Relaxed surfaces of Nb2RhB2 (P4/mnc)

Miller indices refer to the conventional cell with roughly a = 6.0 Å, c = 6.8 Å. A slab's termination, or an adsorbate's site, needn't be the most stable one. Unless it was free, the lattice is the bulk crystal's, which may come from another functional.

A (101) slab (24 B, 24 Nb and 12 Rh atoms), relaxed in r2SCAN:
60
Lattice="5.9773 0 0 0 8.9511 0 0 0 26.8534" pbc="T T F"
B 3.734 4.256 7.51
B 5.231 8.731 7.51
Nb 4.179 1.92 7.612
Nb 4.787 6.396 7.612
Rh 5.964 3.97 8.031
Rh 3.002 8.445 8.031
Nb 0.926 1.359 8.146
Nb 2.062 5.834 8.146
B 2.343 3.418 8.172
B 0.646 7.893 8.172
B 5.325 2.199 9.666
B 3.641 6.674 9.666
Rh 2.969 1.674 9.883
Nb 4.002 4.284 9.858
Rh 0.019 6.149 9.883
Nb 4.964 8.759 9.858
Nb 1.125 3.7 10.416
Nb 1.863 8.176 10.416
B 0.667 1.367 10.537
B 2.322 5.843 10.537
B 3.628 0.179 11.876
B 5.338 4.654 11.876
Nb 4.842 2.332 11.952
Nb 4.124 6.807 11.952
Rh 2.988 4.425 12.474
Rh 0.001 8.9 12.474
Nb 1.996 1.766 12.574
Nb 0.993 6.242 12.574
B 0.657 3.822 12.77
B 2.332 8.298 12.77
B 3.646 2.589 14.083
B 5.32 7.065 14.083
Nb 3.982 0.17 14.279
Nb 4.984 4.645 14.279
Rh -0.001 1.987 14.38
Rh 2.989 6.463 14.38
Nb 1.854 4.08 14.901
Nb 1.135 8.556 14.901
B 2.35 1.758 14.977
B 0.639 6.233 14.977
B 5.31 0.569 16.317
B 3.656 5.045 16.317
Nb 4.114 2.712 16.438
Nb 4.852 7.187 16.438
Rh 3.008 0.262 16.971
Nb 1.013 2.128 16.995
Rh 5.958 4.738 16.971
Nb 1.976 6.603 16.995
B 2.336 4.213 17.187
B 0.653 8.689 17.187
Nb 5.051 0.578 18.707
B 5.332 2.994 18.681
Nb 3.915 5.053 18.707
B 3.634 7.47 18.681
Rh 2.975 2.442 18.823
Rh 0.014 6.918 18.823
Nb 1.798 0.016 19.242
Nb 1.191 4.492 19.242
B 0.746 2.156 19.343
B 2.243 6.631 19.343

A (101) slab (24 B, 24 Nb and 12 Rh atoms), relaxed in r2SCAN:
60
Lattice="5.9773 0 0 0 8.9511 0 0 0 26.8534" pbc="T T F"
B 5.25 2.263 7.453
B 3.716 6.739 7.453
Nb 4.095 4.388 7.687
Nb 4.871 8.864 7.687
Rh 3.004 1.902 7.845
Rh 5.962 6.378 7.845
B 0.695 1.436 8.017
B 2.294 5.911 8.017
Nb 1.018 3.815 8.16
Nb 1.971 8.291 8.16
B 3.681 0.175 9.676
B 5.284 4.651 9.676
Nb 4.875 2.33 9.758
Nb 4.091 6.806 9.758
Nb 1.983 1.757 10.294
Rh 2.984 4.386 10.294
Nb 1.005 6.233 10.294
Rh 0.004 8.862 10.294
B 0.671 3.837 10.506
B 2.318 8.313 10.506
B 3.619 2.639 11.831
B 5.347 7.114 11.831
Nb 3.965 0.207 12.035
Nb 5.001 4.682 12.035
Rh 0.025 2.005 12.169
Rh 2.964 6.481 12.169
Nb 1.833 4.107 12.704
Nb 1.156 8.583 12.704
B 2.338 1.786 12.772
B 0.651 6.261 12.772
B 5.326 0.635 14.082
Nb 4.145 2.789 14.15
B 3.64 5.11 14.082
Nb 4.821 7.264 14.15
Rh 3.013 0.415 14.684
Rh 5.953 4.891 14.684
Nb 0.976 2.214 14.818
Nb 2.013 6.689 14.818
B 2.359 4.257 15.022
B 0.63 8.733 15.022
B 5.307 3.059 16.347
B 3.659 7.534 16.347
Nb 4.972 0.663 16.56
Rh 2.993 2.51 16.56
Nb 3.994 5.139 16.56
Rh 5.973 6.985 16.56
Nb 1.887 0.09 17.095
Nb 1.102 4.566 17.095
B 0.693 2.245 17.177
B 2.296 6.721 17.177
Nb 4.959 3.081 18.693
Nb 4.006 7.556 18.693
B 3.683 0.984 18.837
B 5.283 5.46 18.837
Rh 0.015 0.518 19.008
Rh 2.973 4.994 19.008
Nb 1.883 2.507 19.167
Nb 1.106 6.983 19.167
B 2.262 0.157 19.4
B 0.727 4.633 19.4

A (212) slab (40 B, 40 Nb and 20 Rh atoms), relaxed in r2SCAN:
100
Lattice="8.9511 0 0 -3.9915 12.7557 0 0 0 24.8801" pbc="T T F"
Rh 3.692 1.193 7.49
Nb 1.239 0.408 7.92
B 7.86 0.65 8.007
Nb 3.747 6.705 8.077
B 1.421 7.019 8.059
B 6.667 4.004 8.165
B 0.192 10.312 8.212
Rh 1.741 4.741 8.316
Nb 1.735 12.154 8.296
Nb 4.279 3.671 8.439
Nb -0.749 5.81 8.35
Nb -2.15 9.887 8.412
Rh 4.311 11.195 8.403
B -0.724 11.788 8.424
B 5.769 5.446 8.507
B 2.114 2.483 8.593
Nb 2.314 9.257 8.553
Nb -0.256 2.814 8.692
B 4.609 8.818 8.666
Rh 6.213 1.943 8.936
Rh -0.084 8.351 9.302
Nb 6.213 7.469 9.767
Nb 3.708 1.057 10.031
B 1.322 1.563 10.011
B 3.792 7.923 10.003
Rh -2.338 11.89 10.109
B 0.149 4.751 10.234
B 2.602 11.113 10.176
Nb 8.131 0.298 10.329
Nb 1.767 6.54 10.323
Nb 6.786 4.33 10.478
Rh 4.437 5.591 10.548
Nb 0.195 10.882 10.51
B -0.705 6.283 10.608
B 1.786 12.637 10.607
Nb 2.345 3.676 10.676
B -1.835 9.529 10.739
B 4.639 3.214 10.762
Nb 4.747 9.951 10.772
Rh 2.063 9.058 11.18
Rh -0.061 2.776 11.488
Nb 6.209 1.877 11.919
B 3.806 2.304 12.048
B -2.679 8.636 12.022
Nb -0.315 8.184 12.093
B 2.63 5.549 12.244
B 5.115 11.893 12.204
Nb 1.74 0.926 12.324
Rh 6.511 6.28 12.289
Nb 4.113 7.512 12.38
Nb 2.783 11.452 12.5
B 8.257 0.658 12.636
Nb 0.196 5.282 12.556
Rh 0.385 12.684 12.591
B 1.781 7.07 12.676
B 7.081 3.904 12.832
Nb -1.74 10.78 12.787
B 0.624 10.327 12.858
Nb 4.679 4.331 12.961
Rh 1.997 3.431 13.392
Rh 4.833 9.906 13.7
B 6.248 2.994 14.119
Nb 2.149 9.013 14.108
B -0.22 9.434 14.141
Nb -0.409 2.532 14.204
Rh 6.451 0.617 14.332
B 5.11 6.327 14.273
B -1.35 12.681 14.272
Nb 4.101 1.878 14.403
Nb -2.25 8.081 14.37
B 1.787 1.457 14.646
Nb 2.756 5.909 14.551
Nb -3.822 12.423 14.557
B 4.294 7.85 14.704
Nb 7.179 5.151 14.849
Rh 0.282 7.073 14.771
B 0.615 4.645 14.869
B 3.104 11.04 14.878
Nb 0.683 11.494 15.114
Rh -1.971 10.612 15.578
Rh 4.674 4.264 15.944
Nb 2.192 3.394 16.188
B 2.287 10.145 16.215
B -0.178 3.725 16.287
Nb 4.582 9.706 16.327
B 5.118 0.762 16.373
Nb 6.609 2.537 16.441
Nb 2.685 0.398 16.53
B -1.332 7.176 16.456
Rh 2.585 7.768 16.477
Nb 0.095 9.076 16.468
Rh 0.195 1.467 16.564
Nb 5.161 6.809 16.585
B 4.22 2.204 16.715
B -2.247 8.651 16.668
B -3.476 11.945 16.821
Nb 3.149 12.259 16.803
B 3.027 5.558 16.873
Nb 0.698 5.8 16.96
Rh 7.195 5.015 17.39

A (110) slab (24 B, 24 Nb and 12 Rh atoms), relaxed in r2SCAN with the first 20 atoms held:
60
Lattice="6.6629 0 0 0 8.4531 0 0 0 26.8595" pbc="T T F"
Nb 3.331 1.999 11.617
Nb 0 2.228 11.617
Rh 1.407 0 12.227
Rh 5.256 0 12.227
Rh 1.925 4.227 12.227
Rh 4.738 4.227 12.227
Nb 0 6.226 12.838
Nb 3.331 6.454 12.838
B 1.666 2.113 13.438
B 4.997 2.113 13.438
Nb 3.331 0.61 14.226
Nb 0 3.616 14.226
B 1.666 5.437 14.34
B 4.997 5.437 14.34
B 1.666 7.242 14.34
B 4.997 7.242 14.34
Nb 0 0.61 14.455
Nb 3.331 3.616 14.455
B 1.666 2.113 15.243
B 4.997 2.113 15.243
Nb 3.331 6.162 7.56
Nb 0 6.518 7.56
Rh 1.448 4.316 8.094
Rh 5.215 4.316 8.094
Rh 1.884 8.363 8.094
Rh 4.779 8.363 8.094
Nb 0 2.019 8.575
Nb 3.331 2.207 8.575
B 1.666 6.34 9.238
B 4.997 6.34 9.238
Nb 3.331 4.828 10.011
Nb 0 7.852 10.011
B 1.661 1.232 10.099
B 5.002 1.232 10.099
B 1.671 2.995 10.099
B 4.992 2.995 10.099
Nb 0 4.829 10.214
Nb 3.331 7.851 10.214
B 1.666 6.34 11.041
B 4.997 6.34 11.041
Nb 3.331 6.237 15.841
Nb 0 6.443 15.841
Rh 1.895 0.026 16.434
Rh 4.767 0.026 16.434
Rh 1.436 4.201 16.434
Rh 5.227 4.201 16.434
Nb 0 2.023 17.151
Nb 3.331 2.204 17.151
B 1.666 6.34 17.569
B 4.997 6.34 17.569
B 1.695 1.148 18.401
B 4.968 1.148 18.401
B 1.636 3.078 18.401
B 5.026 3.078 18.401
Nb 3.331 4.869 18.587
Nb 0 7.811 18.587
Nb 0 4.81 18.722
Nb 3.331 7.87 18.722
B 1.666 6.34 19.272
B 4.997 6.34 19.272

A (111) slab (24 B, 24 Nb and 12 Rh atoms), relaxed in r2SCAN with the first 23 atoms held:
60
Lattice="8.4531 0 0 4.2266 7.8903 0 0 0 25.1017" pbc="T T F"
Nb 1.999 3.689 10.574
B 6.34 5.417 10.959
Nb 7.843 7.369 10.993
B 2.113 1.307 11.219
Nb 4.837 7.246 11.186
Nb 6.454 3.035 11.605
Rh 4.227 4.55 11.843
B 5.437 0.824 11.981
B 7.242 0.824 11.981
Rh 8.453 4.988 12.12
Nb 10.681 6.502 12.358
B 2.113 0.34 12.744
Nb 9.064 2.292 12.777
Nb 3.616 2.169 12.97
B 10.566 4.12 13.004
Nb 6.226 5.848 13.389
Rh 8.453 7.363 13.627
B 5.437 3.637 13.766
B 7.242 3.637 13.766
Rh 4.227 7.801 13.905
Nb 6.226 1.425 14.143
B 2.113 3.153 14.528
Nb 3.616 5.105 14.562
Nb 7.743 1.759 7.567
B 10.556 7.692 7.575
Nb 4.883 1.694 7.697
B 6.321 3.412 7.796
Nb 10.574 5.336 8.182
B 9.651 2.975 8.449
Rh 8.46 7.006 8.425
B 3.009 3.005 8.473
Rh 4.166 7.144 8.591
Nb 2.189 0.865 8.82
Nb 4.807 4.528 9.078
Nb 7.812 4.448 9.223
B 6.322 2.561 9.308
B 6.324 6.392 9.374
Nb 6.252 0.208 9.872
Rh 8.471 1.794 10.065
B 11.458 5.851 10.248
Rh 4.213 2.181 10.33
B 9.664 5.877 10.271
Nb 9.065 4.968 14.698
B 10.56 6.927 14.779
Nb 2.227 0.77 15.066
B 5.449 6.49 15.495
B 7.219 6.462 15.452
Rh 8.405 2.326 15.584
Rh 4.285 2.603 15.888
Nb 6.399 4.238 15.905
B 6.338 1.776 16.43
B 10.561 5.989 16.354
Nb 9.054 7.861 16.38
Nb 12.085 7.791 16.528
Nb 2.074 3.56 16.839
Rh 4.203 5.287 17.089
B 1.266 1.326 17.161
B 2.959 1.343 17.223
Rh 8.509 5.359 17.171
Nb 6.34 7.085 17.53

A (210) slab (32 B, 32 Nb and 16 Rh atoms), relaxed in r2SCAN:
80
Lattice="6.6629 0 0 0 13.3656 0 0 0 25.4725" pbc="T T F"
Rh 4.985 11.979 7.615
B 1.689 6.288 8.017
B 4.971 6.28 8.038
B 4.987 9.61 8.011
Nb 3.341 7.951 8.105
B 1.683 9.533 8.056
Nb 6.659 7.943 8.259
Nb 0.015 0.416 8.67
Nb 3.35 0.474 8.704
Nb 3.327 4.818 8.701
Rh 1.506 2.625 8.821
Nb 0.002 4.9 8.762
Rh 5.136 2.62 8.859
Nb 0.104 10.787 9.04
Nb 3.265 10.728 9.183
B 5.009 9.073 9.647
B 1.67 8.968 9.683
B 1.66 12.493 9.805
B 5.02 12.465 9.821
Rh 1.867 6.685 10.129
Rh 4.797 6.686 10.139
B 1.682 0.809 10.344
B 4.986 0.81 10.34
B 1.675 4.355 10.51
B 4.985 4.358 10.504
Nb 3.312 2.599 10.795
Nb 0.015 2.549 10.977
Nb 6.655 8.396 11.302
Nb 3.336 8.595 11.344
Rh 1.419 10.708 11.399
Rh 5.237 10.708 11.356
Nb 3.333 12.777 11.465
Nb 6.661 12.995 11.532
Nb 0.004 5.468 11.789
Nb 3.32 5.396 11.97
B 1.662 3.722 12.238
B 4.995 3.729 12.244
B 1.673 7.155 12.455
B 4.984 7.151 12.459
Rh 1.909 1.325 12.75
Rh 4.754 1.348 12.723
B 1.678 8.887 13.014
B 4.99 8.884 13.018
B 1.668 12.31 13.228
B 5.001 12.317 13.235
Nb 3.342 10.643 13.502
Nb 6.659 10.571 13.683
Nb 0.002 3.044 13.941
Nb 3.33 3.262 14.008
Rh 1.426 5.331 14.117
Rh 5.244 5.331 14.073
Nb 3.327 7.444 14.128
Nb 0.007 7.643 14.171
Nb 6.648 0.124 14.496
Nb 3.35 0.074 14.678
B 1.678 11.681 14.968
B 4.988 11.684 14.962
B 1.677 1.863 15.132
B 4.98 1.864 15.128
Rh 1.866 9.353 15.334
Rh 4.796 9.353 15.344
B 5.003 3.546 15.667
B 1.643 3.574 15.651
B 1.654 6.966 15.826
B 4.993 7.071 15.79
Nb 3.398 5.311 16.29
Nb 6.559 5.251 16.432
Rh 1.527 0.054 16.613
Rh 5.157 0.048 16.651
Nb 6.661 11.139 16.71
Nb 3.313 2.199 16.769
Nb 6.648 2.258 16.803
Nb 3.335 11.221 16.771
Nb 0.004 8.095 17.213
B 4.98 6.506 17.416
Nb 3.322 8.087 17.367
B 1.692 9.759 17.435
B 1.676 6.428 17.461
B 4.974 9.751 17.455
Rh 1.677 4.059 17.857

A (310) slab (48 B, 48 Nb and 24 Rh atoms), relaxed in r2SCAN:
120
Lattice="6.6629 0 0 0 18.9018 0 0 0 25.3137" pbc="T T F"
Nb 0 7.936 7.626
Nb 0 10.882 7.576
Nb 3.331 10.958 7.622
B 1.685 16.937 7.728
B 4.978 16.937 7.728
Nb 3.331 7.876 7.76
B 1.659 6.317 7.995
B 5.004 6.317 7.995
Rh 1.493 13.117 8.007
Rh 5.17 13.117 8.007
Rh 1.718 3.729 8.058
Rh 4.945 3.729 8.058
Nb 3.331 18.579 8.054
B 1.686 1.37 8.199
B 4.977 1.37 8.199
Nb 0 15.43 8.244
Nb 3.331 15.376 8.174
Nb 0 18.538 8.188
B 1.647 9.453 8.536
B 5.015 9.453 8.536
Nb 0 5.318 9.338
B 1.683 11.101 9.251
B 4.979 11.101 9.251
Nb 3.331 5.425 9.397
Nb 0 2.306 9.461
Nb 3.331 2.245 9.591
B 1.668 0.524 9.726
B 4.995 0.524 9.726
Rh 1.435 7.554 9.876
Rh 5.228 7.554 9.876
Nb 3.331 12.864 9.88
B 1.675 14.653 9.89
B 4.988 14.653 9.89
Rh 1.875 17.028 9.866
Rh 4.788 17.028 9.866
Nb 0 12.783 10.088
Nb 3.331 9.596 10.197
Nb 0 9.803 10.3
B 1.644 3.893 10.428
B 5.019 3.893 10.428
B 1.667 5.533 11.184
B 4.996 5.533 11.184
Nb 0 15.561 11.321
Nb 0 18.53 11.282
Nb 3.331 18.722 11.361
B 1.675 13.77 11.534
B 4.988 13.77 11.534
Nb 3.331 15.471 11.487
Rh 1.429 1.893 11.739
Rh 5.234 1.893 11.739
Rh 1.908 11.407 11.651
Rh 4.755 11.407 11.651
Nb 3.331 7.181 11.942
B 1.659 8.882 11.854
B 5.004 8.882 11.854
Nb 3.331 3.957 12.085
Nb 0 7.09 12.113
Nb 0 4.149 12.181
B 1.672 17.128 12.258
B 4.991 17.128 12.258
Nb 0 12.863 13.132
B 1.672 18.785 13.056
B 4.991 18.785 13.056
Nb 0 9.922 13.201
Nb 3.331 13.054 13.229
Nb 3.331 9.83 13.371
B 1.659 8.129 13.459
B 5.004 8.129 13.459
Rh 1.429 15.119 13.574
Rh 5.234 15.119 13.574
Rh 1.908 5.604 13.663
Rh 4.755 5.604 13.663
Nb 3.331 1.54 13.827
B 1.675 3.242 13.78
B 4.988 3.242 13.78
Nb 0 1.451 13.993
Nb 3.331 17.191 13.952
Nb 0 17.383 14.031
B 1.667 11.479 14.13
B 4.996 11.479 14.13
B 1.644 13.118 14.886
B 5.019 13.118 14.886
Nb 0 7.208 15.013
Nb 3.331 7.416 15.117
Nb 0 4.229 15.225
B 1.675 2.359 15.423
B 4.988 2.359 15.423
Nb 3.331 4.147 15.434
Rh 1.435 9.457 15.438
Rh 5.228 9.457 15.438
Rh 1.875 18.885 15.448
Rh 4.788 18.885 15.448
B 1.668 16.488 15.587
B 4.995 16.488 15.587
Nb 3.331 14.767 15.722
Nb 3.331 11.587 15.916
Nb 0 14.706 15.852
Nb 0 11.694 15.976
B 1.683 5.91 16.063
B 4.979 5.91 16.063
B 1.647 7.558 16.778
B 5.015 7.558 16.778
Nb 0 1.582 17.07
Nb 3.331 1.635 17.14
B 1.686 15.641 17.115
B 4.977 15.641 17.115
Nb 0 17.375 17.126
Rh 1.493 3.895 17.307
Rh 5.17 3.895 17.307
B 1.659 10.695 17.319
B 5.004 10.695 17.319
Rh 1.718 13.283 17.256
Rh 4.945 13.283 17.256
Nb 3.331 17.334 17.26
B 1.685 0.075 17.586
B 4.978 0.075 17.586
Nb 3.331 9.136 17.554
Nb 0 6.13 17.738
Nb 3.331 6.054 17.691
Nb 0 9.076 17.687

A (211) slab (40 B, 40 Nb and 20 Rh atoms), relaxed in r2SCAN with the first 37 atoms held:
100
Lattice="8.9511 0 0 -0.9681 10.7197 0 0 0 27.0095" pbc="T T F"
B 8.621 1.313 11.298
Nb 8.187 3.745 11.313
B 1.666 4.115 11.479
Nb 2.651 8.482 11.537
Nb 6.3 1.517 11.769
B 7.285 5.884 11.828
Nb 0.764 6.253 11.993
B 0.33 8.686 12.008
Rh 5.522 4.22 12.177
Rh 5.038 9.58 12.177
Nb 1.824 1.908 12.352
B 1.182 10.186 12.538
B 4.146 2.268 12.719
Nb 5.239 6.825 12.844
Nb 7.703 10.2 12.943
B 0.814 4.038 13.068
B 2.809 6.839 13.249
Nb 3.135 4.397 13.435
Rh 8.388 2.086 13.61
Rh 7.904 7.445 13.61
Nb 4.196 0.052 13.794
B 3.662 8.339 13.779
B 6.626 0.421 13.959
Nb 7.611 4.788 14.018
B 3.293 2.191 14.308
Nb 1.34 8.543 14.25
Nb 5.723 2.56 14.474
B 5.289 4.992 14.489
Rh 1.531 0.526 14.658
Rh 1.047 5.886 14.658
Nb 5.816 8.935 14.833
B 6.142 6.493 15.019
B -0.814 9.294 15.2
Nb 1.248 3.132 15.325
Nb 3.712 6.507 15.424
B 5.773 0.344 15.549
B 7.769 3.146 15.73
Nb 0.927 9.279 7.554
B 1.056 7.026 7.878
B 3.039 9.653 7.908
Nb 5.101 3.342 8.051
Nb 7.786 6.779 8.094
B 0.821 0.523 8.235
B 2.818 3.444 8.41
Nb 3.189 1.059 8.473
Rh 7.75 4.165 8.734
Nb 3.253 7.458 8.711
Rh 7.358 9.515 8.692
B 3.594 4.95 8.858
B 5.742 7.846 9.036
Nb 7.641 1.467 9.097
Nb 1.306 5.138 9.224
Nb 4.745 9.951 9.393
Rh 1.106 2.454 9.513
B 2.296 9.529 9.463
B 5.282 1.619 9.615
Nb 5.748 5.582 9.768
Rh 0.575 7.885 9.805
B 6.094 3.134 10.092
B 8.138 5.997 10.252
Nb 0.27 10.474 10.397
Nb 3.707 3.161 10.553
B 4.784 7.74 10.561
B 6.77 10.547 10.814
Nb 7.112 8.084 10.948
Rh 3.915 0.424 11.083
Rh 3.418 5.795 11.093
Nb 8.091 0.715 15.893
Rh 3.892 3.75 16.118
B -0.317 4.636 16.219
Rh 3.391 9.133 16.194
Nb 8.2 7.08 16.264
Nb 3.625 1.094 16.43
B 1.69 7.451 16.474
Nb 6.29 4.857 16.679
B 7.242 9.201 16.767
B 1.322 1.336 16.935
Nb 0.733 9.603 17.006
Rh 5.538 7.528 17.058
Rh 6.08 2.156 17.239
B 2.186 2.809 17.45
Nb 1.804 5.267 17.423
B 4.152 5.593 17.596
Nb -0.255 2.893 17.938
Nb 5.248 10.131 17.919
B 0.763 7.32 18.073
B 2.885 10.213 18.27
Rh 8.827 0.151 18.39
Rh 8.233 5.555 18.474
Nb 3.18 7.724 18.513
B 4.583 1.047 18.568
Nb 4.26 3.395 18.724
B 6.626 3.907 18.782
Nb 7.621 8.26 18.904
Nb 2.302 1.153 19.077
B 5.361 8.172 19.148
B 3.404 5.508 19.17
Nb 5.607 5.916 19.373
Rh 1.792 3.736 19.521
Rh 1.153 9.187 19.468

A (111) slab (48 B, 48 Nb and 24 Rh atoms), relaxed in r2SCAN:
120
Lattice="8.4531 0 0 0 15.7807 0 0 0 25.7473" pbc="T T F"
B 6.334 2.629 7.621
Nb 4.939 4.574 7.575
Nb 7.793 4.496 7.704
B 6.359 6.23 7.781
Nb 6.328 0.255 8.249
Nb 2.172 8.122 8.167
Rh 8.451 1.94 8.439
B 1.236 5.835 8.446
B 3.02 5.789 8.438
Rh 4.281 2.057 8.596
Rh 0.003 9.836 8.587
Rh 4.275 9.848 8.604
B 5.507 13.856 8.56
B 7.199 13.863 8.558
Nb 2.024 3.665 8.816
Nb 6.354 11.644 8.892
Nb 7.876 7.346 9.047
Nb 4.855 7.281 9.196
B 2.131 1.293 9.348
B 6.359 5.385 9.306
B 2.098 13.385 9.304
Nb 3.641 15.207 9.281
B 6.341 9.228 9.384
Nb 0.588 15.192 9.362
Nb 2.127 10.9 9.844
Rh 4.136 12.64 9.832
Nb 6.418 3.02 9.917
Rh 0.065 12.593 9.894
Rh 4.219 4.638 10.05
B 1.234 8.648 10.207
B 5.431 0.772 10.33
Rh 0.004 5.011 10.297
B 3.019 8.694 10.252
B 7.221 0.786 10.354
Nb 2.226 6.482 10.589
Nb 6.383 14.368 10.727
B 6.357 8.222 10.884
B 2.116 0.366 10.971
Nb 0.608 2.32 11.027
Nb 7.865 10.104 11.105
Nb 4.854 10.204 11.064
Nb 3.609 2.252 11.179
B 2.124 4.135 11.231
B 6.38 12.015 11.231
Nb 6.237 5.854 11.598
Nb 2.066 13.735 11.615
Rh 8.415 7.404 11.744
Rh 4.133 15.403 11.922
B 5.439 3.631 12.045
B 7.231 3.624 12.027
Rh 4.258 7.775 12.019
B 1.2 11.498 12.006
B 2.995 11.483 12.017
Rh 0.081 15.674 12.066
Nb 2.018 9.262 12.321
Nb 6.238 1.423 12.439
B 2.101 3.186 12.732
B 6.396 11.062 12.703
Nb 3.627 5.089 12.817
Nb 0.6 4.998 12.93
Nb 4.798 12.886 12.865
Nb 7.882 12.981 12.882
B 2.126 6.901 13.015
B 6.284 14.806 13.044
Nb 6.442 8.664 13.308
Nb 2.209 0.825 13.427
Rh 8.422 2.312 13.728
B 5.449 6.463 13.72
B 7.241 6.456 13.702
Rh 4.146 10.194 13.681
B 1.231 14.385 13.731
B 3.026 14.369 13.741
Rh 0.094 10.465 13.826
Rh 4.265 2.683 14.003
Nb 6.443 4.233 14.149
Nb 2.161 12.133 14.132
B 2.103 5.952 14.516
B 6.3 13.852 14.516
Nb 0.617 7.835 14.568
Nb 4.814 15.764 14.642
Nb 3.618 7.767 14.72
Nb 7.826 15.663 14.683
B 2.11 9.721 14.777
B 6.323 1.864 14.863
Nb 6.297 11.5 15.02
Nb 2 3.605 15.158
B 5.458 9.301 15.393
B 7.249 9.315 15.417
B 1.207 1.393 15.495
B 2.992 1.439 15.54
Rh 4.223 5.076 15.451
Rh 0.008 5.449 15.697
Nb 6.261 7.067 15.83
Rh 0.091 13.228 15.915
Rh 4.162 13.275 15.853
Nb 2.1 14.968 15.903
B 6.339 0.859 16.363
B 6.32 4.702 16.441
B 2.096 8.794 16.399
Nb 3.638 10.676 16.385
B 2.129 12.483 16.443
Nb 0.586 10.66 16.466
Nb 7.825 2.806 16.551
Nb 4.804 2.741 16.7
Nb 2.202 6.422 16.931
Nb 6.326 14.224 16.856
Rh 8.404 0.239 17.143
Rh 4.224 0.251 17.16
Rh 8.398 8.03 17.151
B 5.481 12.005 17.19
B 7.173 12.012 17.187
B 1.207 4.298 17.309
B 2.991 4.252 17.301
Rh 4.228 8.147 17.308
Nb 6.352 9.832 17.499
Nb 2.055 1.964 17.58
B 6.321 3.857 17.966
Nb 4.887 5.591 18.043
B 6.345 7.458 18.126
Nb 7.741 5.513 18.172
